Relaxed structures from a DFT study of an O vacancy near the interface of Hf0.5Zr0.5O2/SiO2 on Si(001)

They can include metastable forms and reference structures, such as a clean host or a free molecule. Learned potentials proposed many of the starting structures, and made any amorphous part.

A periodic cell (H4Hf17O129Si122Zr16, charge +2), relaxed in r2SCAN:
288
Lattice="10.8885 0 0 0 10.8885 0 1.0861 -0.355 38.0228" pbc="T T T"
O 2.861 2.74 0.191
O 8.359 8.143 0.247
Si 9.52 9.277 0.243
Si 4.043 3.862 0.261
Si 2.049 7.037 0.329
Si 1.598 1.734 0.397
Si 4.139 9.401 0.388
Si 7.539 1.805 0.527
Si 7.249 6.981 0.466
Si 9.219 3.59 0.573
Si 0.288 8.136 1.547
Si 2.857 0.058 1.609
Si 5.703 2.787 1.647
Si 8.517 0.034 1.707
Si 3.055 5.467 1.73
Si 5.667 8.204 1.729
Si 8.348 5.386 1.792
Si 0.117 2.773 1.859
Si 4.299 1.386 2.96
Si 9.819 6.795 2.985
Si 1.563 9.534 2.987
Si 7.067 9.58 3.024
Si 6.954 4.112 3.145
Si 1.586 4.161 3.059
Si 4.373 6.817 3.113
Si 9.803 1.305 3.192
Si 5.661 0.035 4.383
Si 2.957 2.741 4.384
Si 2.943 8.198 4.397
Si 8.433 8.171 4.371
Si 8.371 2.717 4.454
Si 0.239 5.49 4.451
Si 5.67 5.473 4.533
Si 0.281 10.838 4.493
Si 1.628 1.375 5.785
Si 7.004 1.368 5.783
Si 4.278 4.089 5.799
Si 9.757 4.098 5.78
Si 1.595 6.848 5.781
Si 7.082 6.841 5.798
Si 9.761 9.502 5.793
Si 4.316 9.554 5.76
Si 8.386 0 7.129
Si 0.238 2.731 7.149
Si 2.975 0.023 7.173
Si 5.659 2.736 7.154
Si 2.935 5.474 7.151
Si 8.413 5.456 7.178
Si 0.229 8.163 7.177
Si 5.687 8.196 7.151
Si 4.333 1.386 8.532
Si 9.737 1.365 8.485
Si 1.584 4.118 8.503
Si 7.021 4.089 8.508
Si 4.319 6.815 8.499
Si 9.763 6.815 8.545
Si 1.593 9.534 8.505
Si 7.049 9.55 8.514
Si 5.712 0.03 9.892
Si 11.076 -0.018 9.854
Si 8.367 2.71 9.88
Si 2.973 2.787 9.866
Si 11.117 5.448 9.907
Si 5.669 5.451 9.888
Si 2.971 8.185 9.879
Si 8.387 8.18 9.905
Si 1.58 1.38 11.095
Si 9.702 4.091 11.214
Si 1.603 6.826 11.232
Si 7.007 6.82 11.245
Si 4.373 9.538 11.213
Si 7.043 1.363 11.308
Si 4.336 4.109 11.295
Si 9.723 9.541 11.286
Si 2.983 0.087 12.444
Si 11.078 2.658 12.474
Si 2.979 5.521 12.635
Si 8.355 5.46 12.62
Si 11.125 8.173 12.611
Si 8.344 -0.037 12.729
Si 5.695 2.733 12.696
Si 5.697 8.188 12.667
Si 1.543 4.053 13.737
Si 1.684 9.602 13.772
Si 4.297 1.315 13.965
Si 9.798 1.324 13.954
Si 9.75 6.816 13.962
Si 7.025 4.122 14.067
Si 4.26 6.932 14.069
Si 7.014 9.489 14.185
Si 2.636 2.53 15.11
Si 10.96 5.19 15.125
Si 0.57 0.179 15.213
Si 8.742 2.961 15.25
Si 3.288 8.782 15.276
Si 5.115 10.414 15.29
Si 5.85 5.774 15.363
Si 8.259 7.852 15.504
O 1.576 1.395 15.613
O 9.866 4.08 15.69
O 7.074 6.769 15.771
H 0.873 5.821 16.193
O 3.059 3.343 16.436
O 8.19 2.182 16.561
O 11.218 10.24 16.594
H 5.407 -0.039 16.684
O 5.084 5.449 16.749
O 2.496 8.65 16.721
O 8.929 8.12 16.968
Si 1.296 9.361 17.596
O 6.485 3.606 17.843
Si 2.584 3.392 17.997
O 10.028 5.924 17.968
Si 7.847 2.75 18.056
O 1.061 3.993 18.075
Si 5.308 4.675 18.157
Si 9.788 7.509 18.23
O 11.232 8.241 18.252
O 9.222 3.498 18.517
O 2.663 1.902 18.582
O 3.826 4.219 18.658
Si 10.501 4.52 18.667
O 1.986 10.271 18.726
O 7.386 1.569 19.021
O 5.942 5.598 19.312
Si 2.07 0.774 19.573
O 8.989 7.747 19.634
O 11.45 1.273 19.916
O 6.628 10.118 19.999
O 10.743 4.801 20.222
Si 7.503 0.582 20.294
O 9.106 0.295 20.412
Si 6.38 5.242 20.841
O 2.944 0.608 20.907
Si 10.362 1.05 21.072
O 7.832 4.595 21.082
Si 9.201 8.038 21.231
Hf 5.985 8.852 21.355
O 5.292 4.193 21.466
O 6.367 6.721 21.519
O 10.404 8.989 21.516
O 7.081 1.233 21.696
O 3.265 5.78 21.698
Zr 9.728 4.504 21.85
O 10.016 2.445 21.892
O 4.132 8.266 21.92
O 7.87 8.64 22.049
O 9.341 6.645 22.1
O 2.865 3.161 22.195
Si 3.898 4.388 22.233
O 1.54 7.695 22.184
O 10.982 0.301 22.37
Si 3.013 7.203 22.41
O 5.375 10.326 22.616
Hf 3.16 1.07 22.829
Zr 0.673 9.243 23.137
O 11.309 4.824 23.174
O 2.557 9.994 23.31
Zr 7.591 6.686 23.373
Hf 6.576 0.884 23.592
O 4.901 1.987 23.63
O 1.583 1.837 23.759
O 6.463 5.055 23.842
O 3.839 4.62 23.89
Hf 10.424 1.568 23.979
O 8.405 2.004 24.034
O 8.862 4.901 23.956
O 3.335 7.221 24.084
O 5.871 7.655 24.077
Hf 1.85 3.845 24.214
Zr 4.417 9.228 24.169
O 11.474 7.847 24.713
O 10.611 -0.231 24.793
Zr 10.432 6.039 24.792
O 8.735 7.49 24.839
O 6.239 10.174 24.931
Hf 5.032 5.96 25.014
O 3.703 0.356 25.102
Zr 7.514 3.646 25.061
O 10.98 3.104 25.295
O 1.395 5.489 25.515
O 6.579 1.7 25.599
Zr 4.538 2.241 25.808
O 2.69 3.035 25.954
O 5.586 4.06 25.955
Hf 2.141 7.337 26.061
O 3.696 8.782 26.085
O 6.705 6.292 26.345
O 3.767 6.059 26.562
O 8.617 9.763 26.592
O 9.778 6.005 26.67
Zr 6.811 -0.242 26.818
Hf 8.293 7.6 26.841
Hf 10.515 10.467 26.839
O 1.443 0.807 26.911
O 1.244 9.134 26.927
O 7.988 3.762 26.97
Zr 3.004 10.489 26.961
O 9.919 1.495 27.121
Hf 0.898 2.744 27.196
O 4.706 0.873 27.407
O 6.515 8.787 27.62
Zr 6.475 4.93 27.921
O 1.876 6.881 28.105
O 9.938 7.922 28.128
O 7.276 1.138 28.257
O 10.375 3.937 28.287
O 4.879 3.619 28.434
O 2.218 3.769 28.395
Hf 8.859 2.52 28.476
Zr 3.332 5.48 28.541
O 7.993 6.188 28.601
Hf 9.924 5.873 28.831
O 5.194 6.385 28.914
O 2.742 9.707 28.944
O 10.584 10.341 28.938
Zr 11.689 8.522 29.052
Zr 5.591 1.88 29.257
O 0.896 1.859 29.423
O 7.251 3.477 29.473
Hf 5.788 8.304 29.453
O 5.398 10.438 29.707
O 3.71 1.48 29.961
O 11.062 6.926 30.222
Hf 2.334 2.938 30.263
O 9.235 1.899 30.363
O 2.926 5.076 30.46
O 7.385 8.188 30.472
Hf 3.601 10.337 30.573
Zr 10.849 0.507 30.664
O 9.455 4.717 30.819
O 4.397 8.43 30.943
O 0.888 9.361 30.983
O 5.77 2.544 31.323
Zr 7.821 3.316 31.498
O 0.961 3.699 31.649
O 1.957 0.843 31.696
Si 10.5 4.516 32.015
Si 7.687 8.448 32.035
O 3.411 3.356 32.194
O 6.995 4.994 32.19
Hf 11.141 7.879 32.213
O 9.161 7.921 32.339
O 7.444 10.015 32.348
O 9.865 0.16 32.405
O 2.438 7.185 32.376
Zr 2.378 5.169 32.49
Si 4.772 2.613 32.606
O 7.75 1.76 32.744
O 11.173 5.813 32.716
O 3.251 9.821 32.772
O 6.45 7.679 32.868
Si 8.373 0.298 32.995
O 4.26 1.123 33.019
Hf 4.141 7.965 33.001
Si 2.759 0.454 33.072
O 9.739 3.607 33.159
Si 6.252 5.978 33.266
O 5.399 3.339 33.932
O 11.278 8.743 34.008
O 1.946 0.74 34.414
O 2.55 5.199 34.468
O 8.223 0.085 34.624
O 7.32 5.903 34.555
Si 9.995 3.444 34.799
O 3.568 7.598 34.884
O 11.518 2.867 35.144
O 8.803 2.528 35.372
Si 5.098 2.817 35.447
O 9.718 4.914 35.401
O 9.382 7.478 35.381
Si 10.871 8.151 35.433
Si 1.957 1.937 35.508
O 3.48 2.536 35.46
Si 8.576 6.082 35.533
Si 2.566 6.456 35.477
Si 7.805 1.268 35.627
O 6.197 1.611 35.638
O 1.076 7.017 35.808
O 5.426 3.834 36.7
O 10.908 9.232 36.696
O 1.858 1.269 37
O 2.964 5.875 36.964
O 7.936 6.013 37.047
O 8.156 0.788 37.137
H 5.867 9.619 37.203
H 10.832 3.677 37.293
O 4.136 7.909 37.974

A periodic cell (H4Hf17O129Si122Zr16), relaxed in r2SCAN:
288
Lattice="10.8885 0 0 0 10.8885 0 1.0861 -0.355 38.0228" pbc="T T T"
O 2.903 2.715 0.155
O 8.396 8.146 0.25
Si 4.069 3.855 0.277
Si 9.543 9.304 0.292
Si 1.654 1.701 0.429
Si 2.045 7.05 0.373
Si 4.162 9.373 0.42
Si 7.567 1.829 0.609
Si 9.259 3.584 0.649
Si 7.319 6.971 0.586
Si 2.9 0.041 1.634
Si 0.309 8.161 1.568
Si 8.537 0.037 1.737
Si 5.722 2.807 1.671
Si 3.073 5.463 1.719
Si 5.691 8.188 1.756
Si 0.172 2.745 1.875
Si 8.411 5.385 1.876
Si 4.334 1.384 2.992
Si 9.871 6.811 3.047
Si 1.597 9.534 3.025
Si 1.62 4.154 3.084
Si 4.392 6.798 3.136
Si 7.089 9.576 3.061
Si 9.839 1.297 3.223
Si 6.981 4.11 3.191
Si 5.686 0.03 4.402
Si 2.985 2.738 4.394
Si 2.971 8.185 4.407
Si 8.458 8.174 4.394
Si 8.401 2.706 4.468
Si 0.287 5.486 4.472
Si 0.311 10.835 4.516
Si 5.693 5.473 4.556
Si 1.656 1.377 5.808
Si 7.033 1.362 5.808
Si 4.301 4.082 5.823
Si 9.784 4.097 5.798
Si 1.63 6.846 5.813
Si 7.105 6.844 5.825
Si 4.337 9.546 5.782
Si 9.786 9.502 5.822
Si 8.41 -0.002 7.141
Si 2.997 0.019 7.179
Si 0.26 2.729 7.155
Si 5.683 2.73 7.16
Si 2.963 5.47 7.164
Si 8.437 5.453 7.184
Si 0.253 8.157 7.185
Si 5.709 8.195 7.161
Si 4.355 1.383 8.545
Si 9.761 1.365 8.502
Si 1.604 4.117 8.517
Si 7.041 4.086 8.519
Si 4.341 6.812 8.519
Si 1.612 9.531 8.52
Si 7.071 9.55 8.53
Si 9.785 6.81 8.56
Si 5.731 0.028 9.891
Si 11.096 -0.021 9.855
Si 8.385 2.709 9.875
Si 2.993 2.784 9.862
Si 5.689 5.446 9.888
Si 11.134 5.443 9.908
Si 2.988 8.181 9.879
Si 8.406 8.178 9.903
Si 1.597 1.382 11.101
Si 9.716 4.087 11.22
Si 1.617 6.822 11.241
Si 7.025 6.819 11.249
Si 4.386 9.541 11.219
Si 7.06 1.363 11.311
Si 4.352 4.106 11.299
Si 9.741 9.539 11.294
Si 2.999 0.087 12.431
Si 11.088 2.656 12.458
Si 2.993 5.515 12.628
Si 8.37 5.461 12.604
Si 11.14 8.171 12.606
Si 8.358 -0.037 12.721
Si 5.708 2.729 12.687
Si 5.707 8.186 12.65
Si 1.552 4.043 13.734
Si 1.695 9.609 13.772
Si 4.308 1.314 13.964
Si 9.807 1.329 13.956
Si 9.758 6.816 13.962
Si 7.037 4.126 14.06
Si 4.275 6.928 14.065
Si 7.021 9.486 14.177
Si 2.642 2.516 15.088
Si 10.964 5.183 15.104
Si 0.577 0.183 15.187
Si 8.749 2.972 15.22
Si 5.862 5.774 15.332
Si 3.297 8.774 15.254
Si 5.116 10.401 15.275
Si 8.252 7.851 15.476
O 1.59 1.387 15.635
O 9.873 4.081 15.713
O 7.076 6.766 15.795
H 0.872 5.81 16.181
O 3.059 3.338 16.427
O 8.184 2.198 16.546
O 11.21 10.244 16.584
H 5.399 -0.058 16.675
O 5.089 5.434 16.729
O 2.499 8.646 16.717
O 8.919 8.129 16.958
Si 1.289 9.358 17.561
O 6.47 3.595 17.884
Si 7.841 2.746 18.031
Si 2.576 3.391 17.971
O 10.015 5.929 17.976
O 1.051 3.988 18.083
Si 5.29 4.673 18.131
Si 9.779 7.519 18.202
O 11.224 8.247 18.25
O 9.206 3.495 18.534
O 2.655 1.909 18.584
Si 10.487 4.518 18.644
O 3.809 4.222 18.652
O 1.966 10.263 18.718
O 7.398 1.55 18.997
O 5.904 5.605 19.305
Si 2.045 0.771 19.54
O 8.977 7.748 19.622
O 11.424 1.276 19.892
O 6.606 10.111 19.984
O 10.719 4.795 20.213
Si 7.488 0.573 20.268
O 9.086 0.275 20.427
Si 6.33 5.232 20.823
O 2.906 0.606 20.891
Si 10.348 1.046 21.052
O 7.784 4.595 21.095
Si 9.161 8.026 21.215
Hf 5.946 8.84 21.32
O 5.247 4.183 21.462
O 6.307 6.706 21.522
O 10.345 8.99 21.543
O 7.048 1.229 21.669
O 3.223 5.777 21.703
Zr 9.694 4.5 21.817
O 9.988 2.435 21.884
O 4.096 8.261 21.928
O 7.818 8.617 22.029
O 9.3 6.634 22.09
O 2.814 3.164 22.191
Si 3.856 4.383 22.23
O 1.499 7.692 22.18
O 10.992 0.308 22.346
Si 2.971 7.2 22.411
O 5.359 10.302 22.595
Hf 3.107 1.061 22.803
Zr 11.52 9.246 23.13
O 11.26 4.825 23.161
Zr 7.539 6.66 23.349
O 2.525 9.988 23.3
Hf 6.545 0.877 23.558
O 4.862 1.969 23.59
O 1.548 1.834 23.756
O 3.803 4.607 23.891
O 8.812 4.896 23.95
O 6.411 5.034 23.855
Hf 10.387 1.573 23.958
O 8.366 2.005 24.015
O 3.289 7.216 24.085
O 5.828 7.632 24.092
Hf 1.799 3.844 24.201
Zr 4.384 9.221 24.155
O 11.42 7.847 24.707
O 10.551 10.645 24.748
Zr 10.383 6.034 24.776
O 8.681 7.486 24.813
O 6.202 10.174 24.911
Hf 4.984 5.951 25.029
O 3.677 0.342 25.084
Zr 7.471 3.641 25.054
O 10.942 3.101 25.277
O 1.344 5.492 25.501
O 6.54 1.701 25.569
Zr 4.489 2.229 25.751
O 2.656 3.03 25.93
O 5.536 4.047 25.987
Hf 2.087 7.341 26.057
O 3.652 8.786 26.079
O 6.657 6.287 26.356
O 3.707 6.074 26.566
O 8.561 9.779 26.554
O 9.711 6.001 26.654
Zr 6.764 -0.224 26.798
O 1.397 0.793 26.818
Hf 8.245 7.612 26.806
Hf 10.47 10.462 26.797
O 1.204 9.139 26.908
O 7.952 3.775 26.961
Zr 2.96 10.492 26.955
O 9.873 1.49 27.069
Hf 0.891 2.731 27.199
O 4.654 0.912 27.384
O 6.479 8.792 27.592
Zr 6.437 4.938 27.942
O 1.785 6.885 28.1
O 9.881 7.947 28.068
O 7.235 1.159 28.226
O 2.216 3.776 28.348
O 10.348 3.94 28.257
Hf 8.836 2.523 28.423
O 4.843 3.691 28.528
Zr 3.277 5.506 28.555
O 7.945 6.22 28.627
Hf 9.876 5.873 28.814
O 5.158 6.414 28.909
O 2.677 9.732 28.946
O 10.547 10.37 28.889
Zr 11.61 8.549 29.034
O 0.917 1.83 29.302
Zr 5.555 1.91 29.256
Hf 5.784 8.32 29.431
O 7.255 3.481 29.459
O 5.394 10.441 29.662
O 3.705 1.498 29.964
O 10.883 7.001 30.221
O 9.219 1.889 30.323
Hf 2.291 2.978 30.258
O 2.661 5.141 30.407
O 7.394 8.322 30.509
Zr 10.873 0.527 30.628
Hf 3.594 10.349 30.561
O 9.487 4.657 30.812
O 4.406 8.433 30.893
O 11.648 9.374 30.952
O 5.822 2.537 31.321
Zr 7.897 3.198 31.458
O 1.923 0.858 31.648
O 11.743 3.418 31.589
Si 10.572 4.42 31.99
O 3.491 3.473 32.07
Si 7.497 8.407 32.09
O 7.179 4.951 32.209
Hf 11.193 7.836 32.213
O 9.826 0.069 32.317
O 2.193 7.442 32.438
Zr 2.561 5.351 32.524
Si 4.773 2.654 32.577
O 11.218 5.766 32.6
O 8.648 7.311 32.578
O 3.184 9.826 32.646
O 7.46 9.884 32.633
O 7.772 1.672 32.724
O 4.213 1.164 32.935
O 6.306 7.453 32.855
Si 2.738 0.441 33.023
Hf 4.126 7.866 32.966
Si 8.429 0.255 33.078
Si 7.45 6.203 33.111
O 9.77 3.632 33.212
O 5.392 3.359 33.91
O 10.924 8.811 33.932
O 1.976 0.679 34.4
O 2.495 5.178 34.505
O 7.643 5.835 34.641
O 8.385 0.15 34.701
Si 10.101 3.432 34.84
O 3.764 7.459 34.866
O 11.576 2.776 35.154
O 3.529 2.475 35.428
O 8.829 2.618 35.399
Si 5.136 2.818 35.437
Si 10.882 8.263 35.446
Si 2.019 1.858 35.527
O 9.981 4.906 35.497
Si 2.627 6.455 35.481
O 9.471 7.46 35.55
O 6.265 1.628 35.58
O 1.222 7.247 35.63
Si 7.874 1.33 35.683
Si 8.822 6.016 35.747
O 5.448 3.824 36.692
O 10.929 9.299 36.725
O 1.933 1.193 37.007
O 2.88 5.904 36.995
O 8.193 0.854 37.182
O 8.068 5.895 37.168
H 5.898 9.597 37.237
H 10.847 3.637 37.346
O 4.159 7.89 37.961

A periodic cell (H4Hf17O129Si122Zr16, charge +2), relaxed in r2SCAN:
288
Lattice="10.8885 0 0 0 10.8885 0 1.0861 -0.355 38.0228" pbc="T T T"
O 2.957 2.69 0.087
O 8.464 8.114 0.182
Si 4.133 3.819 0.28
Si 2.167 7.059 0.291
Si 9.64 9.24 0.282
Si 4.26 9.415 0.429
Si 1.701 1.704 0.451
Si 7.607 1.778 0.591
Si 9.29 3.556 0.624
Si 7.362 6.983 0.601
Si 0.4 8.109 1.537
Si 2.951 0.041 1.634
Si 8.618 0.004 1.704
Si 5.781 2.774 1.665
Si 3.126 5.448 1.667
Si 8.457 5.37 1.849
Si 5.758 8.209 1.771
Si 0.214 2.755 1.872
Si 4.383 1.378 2.995
Si 9.932 6.784 3.023
Si 1.656 9.513 3.006
Si 1.671 4.163 3.067
Si 4.438 6.794 3.106
Si 7.167 9.577 3.063
Si 9.892 1.283 3.203
Si 7.033 4.096 3.174
Si 5.747 0.026 4.395
Si 3.034 2.742 4.38
Si 3.025 8.173 4.393
Si 8.527 8.161 4.378
Si 8.452 2.692 4.451
Si 0.341 5.48 4.465
Si 5.738 5.464 4.529
Si 0.363 10.819 4.494
Si 1.706 1.368 5.785
Si 7.084 1.361 5.8
Si 4.351 4.082 5.81
Si 9.835 4.084 5.781
Si 1.681 6.843 5.803
Si 7.156 6.834 5.799
Si 4.394 9.536 5.766
Si 9.842 9.494 5.81
Si 8.462 -0.009 7.126
Si 0.311 2.719 7.138
Si 5.731 2.729 7.147
Si 5.764 8.186 7.143
Si 3.05 0.013 7.158
Si 8.486 5.445 7.162
Si 3.013 5.467 7.152
Si 0.306 8.154 7.176
Si 4.403 1.378 8.528
Si 9.81 1.359 8.488
Si 1.653 4.111 8.499
Si 7.089 4.084 8.504
Si 4.391 6.81 8.505
Si 9.832 6.806 8.541
Si 1.664 9.531 8.506
Si 7.12 9.545 8.513
Si 11.146 -0.024 9.841
Si 3.041 2.78 9.845
Si 5.779 0.023 9.873
Si 8.431 2.706 9.858
Si 0.293 5.439 9.888
Si 5.738 5.444 9.874
Si 3.038 8.18 9.865
Si 8.455 8.175 9.886
Si 1.644 1.381 11.086
Si 9.761 4.088 11.201
Si 1.663 6.821 11.223
Si 7.071 6.82 11.234
Si 4.433 9.541 11.204
Si 7.106 1.36 11.294
Si 4.398 4.104 11.282
Si 9.788 9.536 11.279
Si 3.047 0.088 12.416
Si 11.13 2.656 12.437
Si 3.037 5.512 12.611
Si 8.419 5.467 12.586
Si 5.751 8.184 12.636
Si 11.185 8.169 12.592
Si 8.402 -0.038 12.705
Si 5.754 2.727 12.669
Si 1.59 4.045 13.714
Si 1.739 9.61 13.755
Si 9.849 1.334 13.937
Si 4.353 1.317 13.952
Si 7.084 4.13 14.034
Si 9.801 6.821 13.956
Si 4.317 6.925 14.05
Si 7.06 9.489 14.161
Si 2.678 2.516 15.065
Si 11.006 5.184 15.09
Si 0.619 0.187 15.163
Si 8.795 2.983 15.197
Si 3.34 8.774 15.236
Si 5.909 5.773 15.311
Si 5.157 10.401 15.262
Si 8.285 7.857 15.463
O 1.634 1.384 15.631
O 9.918 4.083 15.72
O 7.116 6.766 15.795
H 0.912 5.806 16.174
O 3.081 3.354 16.407
O 8.213 2.218 16.527
O 11.24 10.243 16.562
H 5.44 -0.062 16.665
O 5.146 5.413 16.716
O 2.538 8.643 16.706
O 8.935 8.142 16.964
Si 1.319 9.353 17.527
Si 2.594 3.405 17.94
O 6.476 3.555 17.935
Si 7.87 2.738 18.01
O 10.03 5.938 17.978
O 1.069 3.995 18.087
Si 5.309 4.656 18.115
Si 9.809 7.532 18.186
O 11.255 8.252 18.245
O 2.664 1.922 18.562
O 9.215 3.506 18.551
O 3.822 4.229 18.643
Si 10.502 4.523 18.617
O 1.979 10.261 18.704
O 7.484 1.514 18.973
O 5.913 5.587 19.31
Si 2.041 0.779 19.487
O 9.031 7.751 19.639
O 11.417 1.283 19.861
O 6.631 10.112 19.992
O 10.722 4.797 20.205
Si 7.507 0.579 20.264
O 9.091 0.264 20.523
Si 6.295 5.214 20.828
O 2.892 0.628 20.861
Si 10.381 1.053 21.048
O 7.758 4.628 21.178
Si 9.169 8.022 21.226
Hf 5.936 8.817 21.273
O 5.217 4.162 21.477
O 6.235 6.682 21.544
O 7.016 1.268 21.642
O 10.295 9.031 21.634
O 3.206 5.782 21.739
Zr 9.699 4.511 21.786
O 10.003 2.436 21.9
O 4.088 8.271 21.99
O 7.787 8.56 22.01
O 9.33 6.638 22.126
O 2.749 3.187 22.195
Si 3.825 4.375 22.235
O 1.487 7.71 22.206
O 11.104 0.355 22.338
Si 2.955 7.205 22.436
O 5.417 10.257 22.585
Hf 3.026 1.087 22.751
Zr 11.529 9.275 23.146
O 11.237 4.834 23.187
Zr 7.512 6.627 23.309
O 2.547 10.013 23.319
Hf 6.516 0.891 23.51
O 4.795 1.929 23.559
O 1.547 1.876 23.835
Hf 10.382 1.609 23.931
O 3.789 4.571 23.916
O 6.384 5.016 23.895
O 8.352 2.002 24.03
O 8.79 4.896 23.973
O 3.262 7.2 24.117
O 5.813 7.608 24.121
Zr 4.396 9.213 24.138
Hf 1.775 3.879 24.231
O 11.398 7.882 24.734
O 10.552 -0.199 24.759
Zr 10.348 6.068 24.754
O 8.629 7.485 24.807
O 6.168 10.194 24.914
Hf 4.964 5.951 25.043
Zr 7.467 3.643 25.07
O 3.636 0.367 25.154
O 10.899 3.115 25.311
O 6.49 1.725 25.547
O 1.297 5.519 25.528
Zr 4.441 2.256 25.709
O 2.614 3.085 26.012
O 5.518 4.059 26.037
Hf 2.063 7.364 26.057
O 3.631 8.794 26.085
O 6.601 6.328 26.402
O 8.557 9.794 26.548
O 9.66 6.021 26.648
O 3.676 6.066 26.6
Zr 6.777 -0.179 26.761
Hf 8.211 7.628 26.786
Hf 10.463 10.49 26.788
O 1.375 0.826 26.928
O 1.19 9.163 26.934
O 7.912 3.785 27.002
Zr 2.964 10.52 26.951
O 9.843 1.504 27.126
Hf 0.834 2.765 27.192
O 4.617 0.994 27.411
O 6.45 8.863 27.61
Zr 6.4 4.96 27.948
O 1.751 6.882 28.126
O 9.868 7.955 28.07
O 7.187 1.18 28.245
O 10.298 3.956 28.283
Hf 8.789 2.543 28.46
O 2.108 3.82 28.471
Zr 3.265 5.511 28.541
O 4.769 3.759 28.572
O 7.91 6.226 28.641
Hf 9.831 5.898 28.781
O 5.093 6.477 28.942
O 10.513 10.358 28.912
Zr 11.602 8.543 29.022
O 2.698 9.692 28.964
Zr 5.493 1.935 29.231
O 11.686 1.86 29.439
Hf 5.689 8.388 29.406
O 7.18 3.471 29.488
O 5.315 10.502 29.698
O 3.615 1.518 29.975
Hf 2.216 2.928 30.283
O 10.819 7.01 30.251
O 9.155 1.893 30.376
O 2.787 5.244 30.531
O 7.269 8.324 30.512
Zr 10.732 0.467 30.643
Hf 3.526 10.395 30.577
O 9.392 4.657 30.84
O 4.393 8.51 31.009
O 11.688 9.382 30.959
O 5.7 2.583 31.325
Zr 7.783 3.181 31.487
O 1.796 0.896 31.717
O 11.786 3.701 31.694
Si 10.412 4.477 32.052
Si 7.276 8.395 32.098
O 9.552 -0.22 32.193
O 3.356 3.46 32.205
Hf 11.086 7.902 32.178
O 7.102 4.945 32.256
O 2.158 7.343 32.252
Zr 2.255 5.236 32.427
Si 4.698 2.657 32.615
O 8.473 7.361 32.607
O 7.678 1.606 32.684
O 11.069 5.814 32.722
O 3.096 9.851 32.707
O 7.117 9.857 32.677
O 4.143 1.146 32.909
O 6.1 7.391 32.856
Si 8.225 0.145 33.045
Hf 3.896 8.013 32.999
Si 2.647 0.49 33.066
O 9.706 3.569 33.215
Si 7.322 6.212 33.155
O 5.385 3.331 33.915
O 10.991 8.816 33.914
O 3.337 5.938 34.031
O 1.92 0.704 34.451
O 8.292 0.069 34.662
O 7.552 5.877 34.679
Si 10.048 3.388 34.867
O 3.63 8.196 34.951
O 11.597 2.858 35.109
O 8.824 2.502 35.377
O 3.493 2.55 35.389
Si 2.847 6.828 35.388
O 1.245 7.052 35.361
Si 10.942 8.17 35.403
Si 5.134 2.807 35.46
O 9.879 4.864 35.478
O 9.513 7.411 35.471
O 6.229 1.581 35.569
Si 2.004 1.896 35.57
Si 7.831 1.242 35.689
Si 8.772 6.021 35.757
O 5.494 3.815 36.679
O 11.106 9.148 36.692
O 3.104 6.064 36.775
O 1.933 1.228 37.027
O 8.187 0.779 37.172
O 8.044 5.933 37.176
H 5.997 9.642 37.247
H 10.876 3.597 37.312
O 4.278 7.918 37.944
